Relaxed structures from a DFT study of an adlayer of HCOO on Ru(10-11)

They can include metastable forms and reference structures, such as a clean host or a free molecule. Learned potentials proposed many of the starting structures, and made any amorphous part.

A slab (CHO2Ru56), relaxed in rev-vdW-DF2 with the first 28 atoms held:
60
Lattice="9.7555 0 0 -4.8777 9.4871 0 0 0 25" pbc="T T F"
Ru 3.493 0 6
Ru 8.371 1.355 6
Ru 3.493 2.711 6
Ru -1.385 4.066 6
Ru 3.493 5.421 6
Ru -1.385 6.777 6
Ru 3.493 8.132 6
Ru 0.866 0 6.343
Ru 5.743 1.355 6.343
Ru 0.866 2.711 6.343
Ru 5.744 4.066 6.343
Ru 0.866 5.421 6.343
Ru 5.744 6.777 6.343
Ru 0.866 8.132 6.343
Ru 7.241 0 8.058
Ru 2.363 1.355 8.058
Ru 7.241 2.711 8.058
Ru 2.363 4.066 8.058
Ru -2.515 5.421 8.058
Ru 2.363 6.777 8.058
Ru -2.515 8.132 8.058
Ru 4.614 0 8.401
Ru -0.264 1.355 8.401
Ru 4.614 2.711 8.401
Ru -0.264 4.066 8.401
Ru 4.614 5.421 8.401
Ru -0.264 6.777 8.401
Ru 4.614 8.132 8.401
Ru 1.228 0.01 10.148
Ru 6.104 4.074 10.149
Ru 1.226 5.43 10.149
Ru 6.108 1.364 10.157
Ru 1.228 2.716 10.152
Ru 6.106 6.789 10.152
Ru 1.23 8.139 10.157
Ru 8.333 0.006 10.519
Ru 3.491 1.365 10.48
Ru 8.347 2.707 10.494
Ru 3.48 4.077 10.483
Ru -1.399 5.423 10.482
Ru 3.471 6.793 10.495
Ru -1.388 8.137 10.48
Ru 4.999 0.006 12.133
Ru 0.163 1.361 12.141
Ru 5.017 2.724 12.139
Ru 0.135 4.065 12.143
Ru 5.011 5.434 12.145
Ru 0.14 6.775 12.138
Ru 5.039 8.14 12.142
Ru 2.358 0.008 12.424
Ru 2.357 2.724 12.426
Ru 7.222 4.094 12.422
Ru 2.346 5.407 12.423
Ru -2.522 6.779 12.425
Ru 7.263 1.384 12.503
Ru 2.386 8.117 12.504
O 7.349 1.144 14.566
O 2.459 8.365 14.566
C 7.35 0.011 15.133
H 7.367 0.011 16.238

A slab (CHO2Ru56), relaxed in rev-vdW-DF2 with the first 28 atoms held:
60
Lattice="9.7555 0 0 -4.8777 9.4871 0 0 0 25" pbc="T T F"
Ru 3.493 0 6
Ru 8.371 1.355 6
Ru 3.493 2.711 6
Ru -1.385 4.066 6
Ru 3.493 5.421 6
Ru -1.385 6.777 6
Ru 3.493 8.132 6
Ru 0.866 0 6.343
Ru 5.743 1.355 6.343
Ru 0.866 2.711 6.343
Ru 5.744 4.066 6.343
Ru 0.866 5.421 6.343
Ru 5.744 6.777 6.343
Ru 0.866 8.132 6.343
Ru 7.241 0 8.058
Ru 2.363 1.355 8.058
Ru 7.241 2.711 8.058
Ru 2.363 4.066 8.058
Ru -2.515 5.421 8.058
Ru 2.363 6.777 8.058
Ru -2.515 8.132 8.058
Ru 4.614 0 8.401
Ru -0.264 1.355 8.401
Ru 4.614 2.711 8.401
Ru -0.264 4.066 8.401
Ru 4.614 5.421 8.401
Ru -0.264 6.777 8.401
Ru 4.614 8.132 8.401
Ru 6.1 4.073 10.146
Ru 6.098 6.782 10.145
Ru 1.221 0.008 10.152
Ru 6.1 1.365 10.15
Ru 1.223 2.725 10.183
Ru 1.22 5.423 10.159
Ru 1.219 8.141 10.152
Ru 8.351 0.002 10.477
Ru 3.468 1.364 10.494
Ru -1.381 2.728 10.493
Ru 3.462 4.062 10.493
Ru -1.384 5.413 10.498
Ru 3.47 6.772 10.484
Ru -1.405 8.138 10.484
Ru 5.008 0.01 12.148
Ru 0.123 1.324 12.133
Ru 5.013 2.711 12.145
Ru 5.014 5.428 12.143
Ru 0.127 6.803 12.141
Ru 5.004 8.13 12.141
Ru 0.118 4.072 12.215
Ru 7.217 1.359 12.42
Ru 7.197 4.072 12.414
Ru 2.381 5.486 12.418
Ru -2.541 6.783 12.42
Ru 2.344 8.151 12.425
Ru -2.537 9.466 12.424
Ru 2.398 2.703 12.493
O 0.072 3.976 14.318
O 2.044 2.884 14.543
C 1.003 3.445 14.996
H 0.893 3.479 16.095

A slab (CHO2Ru56), relaxed in rev-vdW-DF2 with the first 28 atoms held:
60
Lattice="9.7555 0 0 -4.8777 9.4871 0 0 0 25" pbc="T T F"
Ru 3.493 0 6
Ru 8.371 1.355 6
Ru 3.493 2.711 6
Ru -1.385 4.066 6
Ru 3.493 5.421 6
Ru -1.385 6.777 6
Ru 3.493 8.132 6
Ru 0.866 0 6.343
Ru 5.743 1.355 6.343
Ru 0.866 2.711 6.343
Ru 5.744 4.066 6.343
Ru 0.866 5.421 6.343
Ru 5.744 6.777 6.343
Ru 0.866 8.132 6.343
Ru 7.241 0 8.058
Ru 2.363 1.355 8.058
Ru 7.241 2.711 8.058
Ru 2.363 4.066 8.058
Ru -2.515 5.421 8.058
Ru 2.363 6.777 8.058
Ru -2.515 8.132 8.058
Ru 4.614 0 8.401
Ru -0.264 1.355 8.401
Ru 4.614 2.711 8.401
Ru -0.264 4.066 8.401
Ru 4.614 5.421 8.401
Ru -0.264 6.777 8.401
Ru 4.614 8.132 8.401
Ru 6.101 1.369 10.149
Ru 6.102 4.075 10.126
Ru 6.102 6.779 10.148
Ru 1.221 0.01 10.153
Ru 1.225 2.729 10.16
Ru 1.225 5.42 10.156
Ru 1.222 8.14 10.152
Ru 8.351 0.008 10.479
Ru 3.471 1.365 10.482
Ru -1.397 2.739 10.518
Ru 3.485 4.072 10.48
Ru -1.396 5.405 10.521
Ru 3.47 6.781 10.483
Ru -1.404 8.136 10.479
Ru 5.003 0.006 12.142
Ru 0.141 1.343 12.139
Ru 5.029 2.715 12.137
Ru 5.027 5.429 12.136
Ru 0.143 6.801 12.138
Ru 5.009 8.136 12.142
Ru 0.131 4.074 12.222
Ru 2.346 -0.001 12.425
Ru 7.219 1.33 12.422
Ru 2.389 2.696 12.426
Ru 2.386 5.447 12.424
Ru -2.536 6.813 12.422
Ru 2.347 8.149 12.424
Ru 7.227 4.073 12.508
O 0.126 4.07 14.327
O 7.628 4.058 14.554
C -0.945 4.062 15.005
H -0.832 4.058 16.104

A slab (CHO2Ru56), relaxed in rev-vdW-DF2 with the first 28 atoms held:
60
Lattice="9.7555 0 0 -4.8777 9.4871 0 0 0 25" pbc="T T F"
Ru 3.493 0 6
Ru 8.371 1.355 6
Ru 3.493 2.711 6
Ru -1.385 4.066 6
Ru 3.493 5.421 6
Ru -1.385 6.777 6
Ru 3.493 8.132 6
Ru 0.866 0 6.343
Ru 5.743 1.355 6.343
Ru 0.866 2.711 6.343
Ru 5.744 4.066 6.343
Ru 0.866 5.421 6.343
Ru 5.744 6.777 6.343
Ru 0.866 8.132 6.343
Ru 7.241 0 8.058
Ru 2.363 1.355 8.058
Ru 7.241 2.711 8.058
Ru 2.363 4.066 8.058
Ru -2.515 5.421 8.058
Ru 2.363 6.777 8.058
Ru -2.515 8.132 8.058
Ru 4.614 0 8.401
Ru -0.264 1.355 8.401
Ru 4.614 2.711 8.401
Ru -0.264 4.066 8.401
Ru 4.614 5.421 8.401
Ru -0.264 6.777 8.401
Ru 4.614 8.132 8.401
Ru 6.113 1.358 10.127
Ru 6.103 4.072 10.149
Ru 1.226 5.432 10.15
Ru 1.234 8.145 10.127
Ru 1.212 0.007 10.174
Ru 1.22 2.711 10.161
Ru 6.098 6.792 10.16
Ru 8.34 0.005 10.49
Ru 3.472 1.362 10.476
Ru 8.353 2.715 10.492
Ru 3.467 4.07 10.478
Ru -1.406 5.428 10.479
Ru 3.473 6.783 10.486
Ru -1.407 8.137 10.475
Ru 5.008 0.005 12.131
Ru 5.031 2.712 12.138
Ru 0.136 4.086 12.135
Ru 5.015 5.412 12.131
Ru 0.151 6.79 12.138
Ru 0.161 1.366 12.181
Ru 5.038 8.13 12.18
Ru 2.394 0.004 12.434
Ru 2.373 2.726 12.424
Ru 7.222 4.098 12.422
Ru 2.345 5.404 12.42
Ru -2.503 6.776 12.426
Ru 7.169 1.409 12.528
Ru 2.292 8.097 12.526
O 8.73 1.166 13.966
O 3.852 8.328 13.967
C 8.152 0.003 14.255
H 7.5 0.004 15.141

A slab (CHO2Ru56), relaxed in rev-vdW-DF2 with the first 28 atoms held:
60
Lattice="9.7555 0 0 -4.8777 9.4871 0 0 0 25" pbc="T T F"
Ru 3.493 0 6
Ru 8.371 1.355 6
Ru 3.493 2.711 6
Ru -1.385 4.066 6
Ru 3.493 5.421 6
Ru -1.385 6.777 6
Ru 3.493 8.132 6
Ru 0.866 0 6.343
Ru 5.743 1.355 6.343
Ru 0.866 2.711 6.343
Ru 5.744 4.066 6.343
Ru 0.866 5.421 6.343
Ru 5.744 6.777 6.343
Ru 0.866 8.132 6.343
Ru 7.241 0 8.058
Ru 2.363 1.355 8.058
Ru 7.241 2.711 8.058
Ru 2.363 4.066 8.058
Ru -2.515 5.421 8.058
Ru 2.363 6.777 8.058
Ru -2.515 8.132 8.058
Ru 4.614 0 8.401
Ru -0.264 1.355 8.401
Ru 4.614 2.711 8.401
Ru -0.264 4.066 8.401
Ru 4.614 5.421 8.401
Ru -0.264 6.777 8.401
Ru 4.614 8.132 8.401
Ru 1.236 0.003 10.128
Ru 1.225 2.717 10.149
Ru 6.104 4.076 10.149
Ru 6.112 6.79 10.127
Ru 6.097 1.355 10.161
Ru 1.22 5.436 10.161
Ru 1.212 8.139 10.174
Ru 8.35 0.007 10.476
Ru 3.475 1.36 10.492
Ru 8.345 2.715 10.478
Ru 3.471 4.073 10.479
Ru -1.405 5.428 10.486
Ru 3.471 6.781 10.475
Ru -1.415 8.136 10.489
Ru 0.153 1.357 12.137
Ru 5.013 2.731 12.135
Ru 0.137 4.057 12.131
Ru 5.029 5.435 12.137
Ru 5.008 8.137 12.131
Ru 5.039 0.01 12.182
Ru 0.16 6.774 12.181
Ru 7.25 1.371 12.424
Ru 2.344 2.743 12.421
Ru 7.223 4.049 12.42
Ru 2.375 5.42 12.427
Ru 2.394 8.136 12.434
Ru 2.29 0.054 12.529
Ru -2.587 6.742 12.527
O -1.027 6.973 13.967
O -1.025 9.298 13.966
C -1.606 8.136 14.252
H -2.26 8.137 15.135

A slab (C2H2O4Ru56), relaxed in rev-vdW-DF2 with the first 28 atoms held:
64
Lattice="9.7555 0 0 -4.8777 9.4871 0 0 0 25" pbc="T T F"
Ru 3.493 0 6
Ru 8.371 1.355 6
Ru 3.493 2.711 6
Ru -1.385 4.066 6
Ru 3.493 5.421 6
Ru -1.385 6.777 6
Ru 3.493 8.132 6
Ru 0.866 0 6.343
Ru 5.743 1.355 6.343
Ru 0.866 2.711 6.343
Ru 5.744 4.066 6.343
Ru 0.866 5.421 6.343
Ru 5.744 6.777 6.343
Ru 0.866 8.132 6.343
Ru 7.241 0 8.058
Ru 2.363 1.355 8.058
Ru 7.241 2.711 8.058
Ru 2.363 4.066 8.058
Ru -2.515 5.421 8.058
Ru 2.363 6.777 8.058
Ru -2.515 8.132 8.058
Ru 4.614 0 8.401
Ru -0.264 1.355 8.401
Ru 4.614 2.711 8.401
Ru -0.264 4.066 8.401
Ru 4.614 5.421 8.401
Ru -0.264 6.777 8.401
Ru 4.614 8.132 8.401
Ru 1.229 2.72 10.145
Ru 1.231 5.43 10.149
Ru 1.23 8.142 10.144
Ru 1.235 0.011 10.153
Ru 6.112 1.359 10.153
Ru 6.108 4.074 10.151
Ru 6.108 6.783 10.151
Ru 8.365 0.019 10.489
Ru 3.484 1.352 10.488
Ru 8.337 2.721 10.513
Ru 3.494 4.072 10.475
Ru -1.417 5.427 10.508
Ru 3.494 6.787 10.476
Ru -1.419 8.135 10.512
Ru 0.17 1.37 12.136
Ru 5.003 2.709 12.129
Ru 0.161 4.077 12.141
Ru 5.022 5.426 12.132
Ru 0.162 6.778 12.14
Ru 5.002 8.143 12.13
Ru 0.17 9.485 12.134
Ru 2.358 2.74 12.416
Ru 2.367 5.43 12.42
Ru 2.359 8.119 12.416
Ru 2.399 0.027 12.498
Ru 7.278 1.345 12.499
Ru 7.264 4.069 12.495
Ru -2.491 6.787 12.493
O 7.376 1.58 14.567
O 7.362 3.847 14.559
O -2.397 7.015 14.555
O -2.369 9.282 14.566
C 7.378 2.716 15.129
C -2.376 8.145 15.127
H 7.401 2.721 16.234
H -2.36 8.139 16.232

A slab (C2H2O4Ru56), relaxed in rev-vdW-DF2 with the first 28 atoms held:
64
Lattice="9.7555 0 0 -4.8777 9.4871 0 0 0 25" pbc="T T F"
Ru 3.493 0 6
Ru 8.371 1.355 6
Ru 3.493 2.711 6
Ru -1.385 4.066 6
Ru 3.493 5.421 6
Ru -1.385 6.777 6
Ru 3.493 8.132 6
Ru 0.866 0 6.343
Ru 5.743 1.355 6.343
Ru 0.866 2.711 6.343
Ru 5.744 4.066 6.343
Ru 0.866 5.421 6.343
Ru 5.744 6.777 6.343
Ru 0.866 8.132 6.343
Ru 7.241 0 8.058
Ru 2.363 1.355 8.058
Ru 7.241 2.711 8.058
Ru 2.363 4.066 8.058
Ru -2.515 5.421 8.058
Ru 2.363 6.777 8.058
Ru -2.515 8.132 8.058
Ru 4.614 0 8.401
Ru -0.264 1.355 8.401
Ru 4.614 2.711 8.401
Ru -0.264 4.066 8.401
Ru 4.614 5.421 8.401
Ru -0.264 6.777 8.401
Ru 4.614 8.132 8.401
Ru 6.101 1.367 10.14
Ru 6.102 4.072 10.146
Ru 6.1 6.783 10.141
Ru 1.224 8.142 10.148
Ru 1.222 0.005 10.154
Ru 1.224 2.725 10.173
Ru 1.224 5.423 10.181
Ru 8.361 0.005 10.476
Ru 3.454 1.363 10.508
Ru -1.37 2.735 10.491
Ru 3.452 4.07 10.509
Ru -1.378 5.419 10.491
Ru 3.47 6.776 10.486
Ru -1.409 8.152 10.485
Ru 5.03 0.014 12.136
Ru 0.11 1.334 12.132
Ru 5.037 2.711 12.138
Ru 5.011 5.427 12.141
Ru 0.118 6.829 12.127
Ru 5.017 8.123 12.135
Ru 0.125 4.075 12.21
Ru 7.225 1.365 12.413
Ru 7.207 4.081 12.409
Ru -2.543 6.764 12.408
Ru 2.352 8.167 12.416
Ru 2.422 2.676 12.481
Ru 2.396 5.465 12.483
Ru -2.492 9.459 12.494
O 0.058 4.246 14.303
O 1.998 5.397 14.522
O 2.454 0.185 14.568
O 2.457 2.449 14.554
C 0.978 4.801 14.977
C 2.451 1.319 15.129
H 0.867 4.774 16.075
H 2.446 1.325 16.234

A slab (C2H2O4Ru56), relaxed in rev-vdW-DF2 with the first 28 atoms held:
64
Lattice="9.7555 0 0 -4.8777 9.4871 0 0 0 25" pbc="T T F"
Ru 3.493 0 6
Ru 8.371 1.355 6
Ru 3.493 2.711 6
Ru -1.385 4.066 6
Ru 3.493 5.421 6
Ru -1.385 6.777 6
Ru 3.493 8.132 6
Ru 0.866 0 6.343
Ru 5.743 1.355 6.343
Ru 0.866 2.711 6.343
Ru 5.744 4.066 6.343
Ru 0.866 5.421 6.343
Ru 5.744 6.777 6.343
Ru 0.866 8.132 6.343
Ru 7.241 0 8.058
Ru 2.363 1.355 8.058
Ru 7.241 2.711 8.058
Ru 2.363 4.066 8.058
Ru -2.515 5.421 8.058
Ru 2.363 6.777 8.058
Ru -2.515 8.132 8.058
Ru 4.614 0 8.401
Ru -0.264 1.355 8.401
Ru 4.614 2.711 8.401
Ru -0.264 4.066 8.401
Ru 4.614 5.421 8.401
Ru -0.264 6.777 8.401
Ru 4.614 8.132 8.401
Ru 6.106 4.07 10.147
Ru 1.227 5.429 10.144
Ru 6.107 6.789 10.147
Ru 1.233 0.007 10.152
Ru 6.112 1.364 10.152
Ru 1.233 2.716 10.155
Ru 1.233 8.142 10.155
Ru 8.348 0.005 10.511
Ru 3.473 1.364 10.511
Ru 8.361 2.708 10.486
Ru 3.473 4.066 10.488
Ru -1.395 5.428 10.477
Ru 3.473 6.789 10.488
Ru -1.394 8.147 10.486
Ru 5.031 0.007 12.131
Ru 0.154 1.36 12.13
Ru 5.049 2.723 12.135
Ru 0.139 4.072 12.135
Ru 5.01 5.426 12.14
Ru 0.138 6.78 12.136
Ru 5.047 8.131 12.135
Ru 7.234 4.1 12.416
Ru 2.344 5.428 12.413
Ru -2.522 6.758 12.417
Ru 7.277 1.384 12.499
Ru 2.397 2.746 12.498
Ru 2.396 8.113 12.496
Ru -2.479 9.474 12.498
O 2.5 0.239 14.566
O 7.396 1.137 14.566
O 2.497 2.506 14.565
O 2.491 8.357 14.563
C 7.396 0.002 15.13
C 2.512 1.373 15.13
H 7.427 0 16.235
H 2.543 1.374 16.235

A slab (C2H2O4Ru56), relaxed in rev-vdW-DF2 with the first 28 atoms held:
64
Lattice="9.7555 0 0 -4.8777 9.4871 0 0 0 25" pbc="T T F"
Ru 3.493 0 6
Ru 8.371 1.355 6
Ru 3.493 2.711 6
Ru -1.385 4.066 6
Ru 3.493 5.421 6
Ru -1.385 6.777 6
Ru 3.493 8.132 6
Ru 0.866 0 6.343
Ru 5.743 1.355 6.343
Ru 0.866 2.711 6.343
Ru 5.744 4.066 6.343
Ru 0.866 5.421 6.343
Ru 5.744 6.777 6.343
Ru 0.866 8.132 6.343
Ru 7.241 0 8.058
Ru 2.363 1.355 8.058
Ru 7.241 2.711 8.058
Ru 2.363 4.066 8.058
Ru -2.515 5.421 8.058
Ru 2.363 6.777 8.058
Ru -2.515 8.132 8.058
Ru 4.614 0 8.401
Ru -0.264 1.355 8.401
Ru 4.614 2.711 8.401
Ru -0.264 4.066 8.401
Ru 4.614 5.421 8.401
Ru -0.264 6.777 8.401
Ru 4.614 8.132 8.401
Ru 6.107 1.356 10.144
Ru 1.222 2.715 10.149
Ru 6.099 4.078 10.148
Ru 1.228 5.437 10.145
Ru 1.224 8.14 10.12
Ru 1.232 0 10.174
Ru 6.109 6.793 10.178
Ru 3.47 1.357 10.481
Ru 8.355 2.717 10.475
Ru 3.476 4.073 10.474
Ru -1.405 5.433 10.48
Ru 3.497 6.807 10.514
Ru -1.412 8.138 10.508
Ru 3.499 9.471 10.516
Ru 5.05 0.016 12.125
Ru 0.149 1.385 12.141
Ru 5.009 2.71 12.137
Ru 0.124 4.075 12.138
Ru 5.023 5.402 12.14
Ru 0.172 6.773 12.127
Ru 4.998 8.138 12.227
Ru 7.23 1.396 12.415
Ru 2.348 2.745 12.415
Ru 7.224 4.05 12.415
Ru 2.35 5.393 12.414
Ru 2.433 0.05 12.489
Ru -2.442 6.738 12.489
Ru 2.349 8.139 12.48
O 4.887 8.151 14.33
O -2.229 7.006 14.532
O 2.635 8.139 14.547
O -2.215 9.274 14.53
C 3.816 8.148 15.001
C -2.196 8.141 15.095
H 3.925 8.155 16.102
H -2.123 8.141 16.198

A slab (C3H3O6Ru56), relaxed in rev-vdW-DF2 with the first 28 atoms held:
68
Lattice="9.7555 0 0 -4.8777 9.4871 0 0 0 25" pbc="T T F"
Ru 3.493 0 6
Ru 8.371 1.355 6
Ru 3.493 2.711 6
Ru -1.385 4.066 6
Ru 3.493 5.421 6
Ru -1.385 6.777 6
Ru 3.493 8.132 6
Ru 0.866 0 6.343
Ru 5.743 1.355 6.343
Ru 0.866 2.711 6.343
Ru 5.744 4.066 6.343
Ru 0.866 5.421 6.343
Ru 5.744 6.777 6.343
Ru 0.866 8.132 6.343
Ru 7.241 0 8.058
Ru 2.363 1.355 8.058
Ru 7.241 2.711 8.058
Ru 2.363 4.066 8.058
Ru -2.515 5.421 8.058
Ru 2.363 6.777 8.058
Ru -2.515 8.132 8.058
Ru 4.614 0 8.401
Ru -0.264 1.355 8.401
Ru 4.614 2.711 8.401
Ru -0.264 4.066 8.401
Ru 4.614 5.421 8.401
Ru -0.264 6.777 8.401
Ru 4.614 8.132 8.401
Ru 1.23 2.717 10.136
Ru 1.229 5.43 10.14
Ru 1.22 8.145 10.138
Ru 1.224 0.01 10.151
Ru 6.103 1.363 10.17
Ru 6.099 4.075 10.189
Ru 6.1 6.779 10.165
Ru 8.36 0.019 10.479
Ru 3.491 1.363 10.489
Ru 8.329 2.72 10.499
Ru 3.505 4.073 10.493
Ru -1.426 5.43 10.496
Ru 3.503 6.774 10.479
Ru -1.429 8.134 10.504
Ru 0.16 1.362 12.129
Ru 0.157 4.078 12.128
Ru 0.152 6.781 12.133
Ru 4.987 8.16 12.126
Ru 0.16 9.47 12.134
Ru 4.984 2.713 12.18
Ru 5.003 5.426 12.184
Ru 2.318 2.727 12.403
Ru 2.328 5.442 12.404
Ru 2.345 8.121 12.404
Ru 2.391 0.024 12.486
Ru 7.302 1.326 12.485
Ru 7.329 4.064 12.485
Ru -2.467 6.804 12.481
O 4.557 2.948 14.239
O 4.583 5.22 14.239
O 7.398 1.561 14.549
O 7.415 3.829 14.548
O -2.467 7.024 14.543
O -2.414 9.291 14.56
C 4.478 4.087 14.796
C 7.413 2.694 15.113
C -2.452 8.153 15.117
H 4.276 4.09 15.883
H 7.433 2.694 16.219
H -2.469 8.143 16.222

A slab (C3H3O6Ru56), relaxed in rev-vdW-DF2 with the first 28 atoms held:
68
Lattice="9.7555 0 0 -4.8777 9.4871 0 0 0 25" pbc="T T F"
Ru 3.493 0 6
Ru 8.371 1.355 6
Ru 3.493 2.711 6
Ru -1.385 4.066 6
Ru 3.493 5.421 6
Ru -1.385 6.777 6
Ru 3.493 8.132 6
Ru 0.866 0 6.343
Ru 5.743 1.355 6.343
Ru 0.866 2.711 6.343
Ru 5.744 4.066 6.343
Ru 0.866 5.421 6.343
Ru 5.744 6.777 6.343
Ru 0.866 8.132 6.343
Ru 7.241 0 8.058
Ru 2.363 1.355 8.058
Ru 7.241 2.711 8.058
Ru 2.363 4.066 8.058
Ru -2.515 5.421 8.058
Ru 2.363 6.777 8.058
Ru -2.515 8.132 8.058
Ru 4.614 0 8.401
Ru -0.264 1.355 8.401
Ru 4.614 2.711 8.401
Ru -0.264 4.066 8.401
Ru 4.614 5.421 8.401
Ru -0.264 6.777 8.401
Ru 4.614 8.132 8.401
Ru 1.233 0.011 10.149
Ru 1.233 2.718 10.147
Ru 6.111 4.074 10.146
Ru 6.11 6.779 10.148
Ru 1.23 8.141 10.138
Ru 6.113 1.362 10.152
Ru 1.236 5.429 10.153
Ru 8.366 0.016 10.482
Ru 3.474 1.361 10.5
Ru 8.352 2.72 10.506
Ru 3.474 4.072 10.505
Ru -1.402 5.429 10.5
Ru 3.487 6.776 10.481
Ru -1.417 8.139 10.506
Ru 5.044 0.003 12.133
Ru 0.174 1.361 12.13
Ru 5.033 2.71 12.127
Ru 0.154 4.076 12.128
Ru 5.053 5.426 12.13
Ru 0.168 6.783 12.133
Ru 5.002 8.135 12.125
Ru 2.357 8.14 12.404
Ru 2.399 0.002 12.486
Ru 7.286 1.341 12.489
Ru 2.399 2.723 12.485
Ru 7.277 4.069 12.487
Ru 2.409 5.454 12.49
Ru -2.479 6.791 12.486
O 7.392 1.575 14.561
O 2.502 2.955 14.553
O 7.409 3.842 14.554
O 2.511 5.223 14.562
O -2.381 7.011 14.552
O -2.37 9.277 14.552
C 7.415 2.71 15.122
C 2.515 4.087 15.122
C -2.365 8.144 15.118
H 7.446 2.714 16.227
H 2.534 4.082 16.228
H -2.342 8.143 16.223

A slab (C3H3O6Ru56), relaxed in rev-vdW-DF2 with the first 28 atoms held:
68
Lattice="9.7555 0 0 -4.8777 9.4871 0 0 0 25" pbc="T T F"
Ru 3.493 0 6
Ru 8.371 1.355 6
Ru 3.493 2.711 6
Ru -1.385 4.066 6
Ru 3.493 5.421 6
Ru -1.385 6.777 6
Ru 3.493 8.132 6
Ru 0.866 0 6.343
Ru 5.743 1.355 6.343
Ru 0.866 2.711 6.343
Ru 5.744 4.066 6.343
Ru 0.866 5.421 6.343
Ru 5.744 6.777 6.343
Ru 0.866 8.132 6.343
Ru 7.241 0 8.058
Ru 2.363 1.355 8.058
Ru 7.241 2.711 8.058
Ru 2.363 4.066 8.058
Ru -2.515 5.421 8.058
Ru 2.363 6.777 8.058
Ru -2.515 8.132 8.058
Ru 4.614 0 8.401
Ru -0.264 1.355 8.401
Ru 4.614 2.711 8.401
Ru -0.264 4.066 8.401
Ru 4.614 5.421 8.401
Ru -0.264 6.777 8.401
Ru 4.614 8.132 8.401
Ru 1.223 0.015 10.138
Ru 1.218 2.715 10.111
Ru 1.225 5.424 10.139
Ru 6.096 6.781 10.144
Ru 6.102 1.367 10.194
Ru 6.104 4.068 10.17
Ru 1.219 8.147 10.179
Ru 8.328 0.002 10.493
Ru 3.515 1.372 10.525
Ru 8.338 2.714 10.499
Ru 3.494 4.048 10.514
Ru -1.409 5.419 10.473
Ru 3.472 6.786 10.48
Ru -1.384 8.155 10.481
Ru 0.171 1.355 12.12
Ru 0.171 4.072 12.116
Ru 5.023 5.457 12.139
Ru 0.117 6.739 12.12
Ru 5.005 8.135 12.136
Ru 4.992 2.742 12.22
Ru 0.129 9.478 12.207
Ru 2.348 5.435 12.403
Ru -2.537 6.806 12.403
Ru -2.552 9.463 12.401
Ru 7.347 1.382 12.472
Ru 2.347 2.714 12.473
Ru 7.316 4.126 12.479
Ru 2.397 8.096 12.479
O 4.883 2.833 14.316
O 0.067 9.337 14.306
O 7.493 1.629 14.528
O 2.64 2.633 14.538
O 7.55 3.895 14.532
O 2.012 8.194 14.522
C 3.818 2.719 14.989
C 0.997 8.796 14.978
C 7.535 2.763 15.095
H 3.93 2.703 16.089
H 0.9 8.84 16.078
H 7.586 2.759 16.199

A slab (C4H4O8Ru56), relaxed in rev-vdW-DF2 with the first 28 atoms held:
72
Lattice="9.7555 0 0 -4.8777 9.4871 0 0 0 25" pbc="T T F"
Ru 3.493 0 6
Ru 8.371 1.355 6
Ru 3.493 2.711 6
Ru -1.385 4.066 6
Ru 3.493 5.421 6
Ru -1.385 6.777 6
Ru 3.493 8.132 6
Ru 0.866 0 6.343
Ru 5.743 1.355 6.343
Ru 0.866 2.711 6.343
Ru 5.744 4.066 6.343
Ru 0.866 5.421 6.343
Ru 5.744 6.777 6.343
Ru 0.866 8.132 6.343
Ru 7.241 0 8.058
Ru 2.363 1.355 8.058
Ru 7.241 2.711 8.058
Ru 2.363 4.066 8.058
Ru -2.515 5.421 8.058
Ru 2.363 6.777 8.058
Ru -2.515 8.132 8.058
Ru 4.614 0 8.401
Ru -0.264 1.355 8.401
Ru 4.614 2.711 8.401
Ru -0.264 4.066 8.401
Ru 4.614 5.421 8.401
Ru -0.264 6.777 8.401
Ru 4.614 8.132 8.401
Ru 6.112 1.357 10.141
Ru 1.231 2.715 10.147
Ru 6.108 4.077 10.145
Ru 1.233 5.433 10.142
Ru 1.225 8.139 10.115
Ru 1.233 0.002 10.166
Ru 6.109 6.791 10.17
Ru 3.473 1.366 10.487
Ru 8.352 2.716 10.497
Ru 3.474 4.076 10.497
Ru -1.403 5.428 10.487
Ru 3.49 6.801 10.519
Ru -1.408 8.139 10.494
Ru 3.494 9.479 10.52
Ru 5.054 0.016 12.119
Ru 0.183 1.38 12.133
Ru 5.04 2.71 12.119
Ru 0.156 4.074 12.12
Ru 5.06 5.407 12.132
Ru 0.178 6.769 12.12
Ru 4.989 8.137 12.225
Ru 2.444 0.017 12.469
Ru 7.285 1.376 12.475
Ru 2.408 2.724 12.478
Ru 7.284 4.071 12.48
Ru 2.407 5.417 12.477
Ru -2.432 6.776 12.47
Ru 2.347 8.14 12.46
O 4.854 8.156 14.325
O 7.504 1.597 14.547
O 2.542 2.934 14.549
O 7.432 3.862 14.55
O 2.635 5.199 14.547
O -2.239 7.01 14.519
O 2.599 8.14 14.511
O -2.226 9.278 14.517
C 3.77 8.152 14.981
C 7.5 2.731 15.113
C 2.621 4.065 15.112
C -2.22 8.144 15.082
H 3.865 8.159 16.082
H 7.567 2.733 16.217
H 2.689 4.062 16.216
H -2.17 8.144 16.186
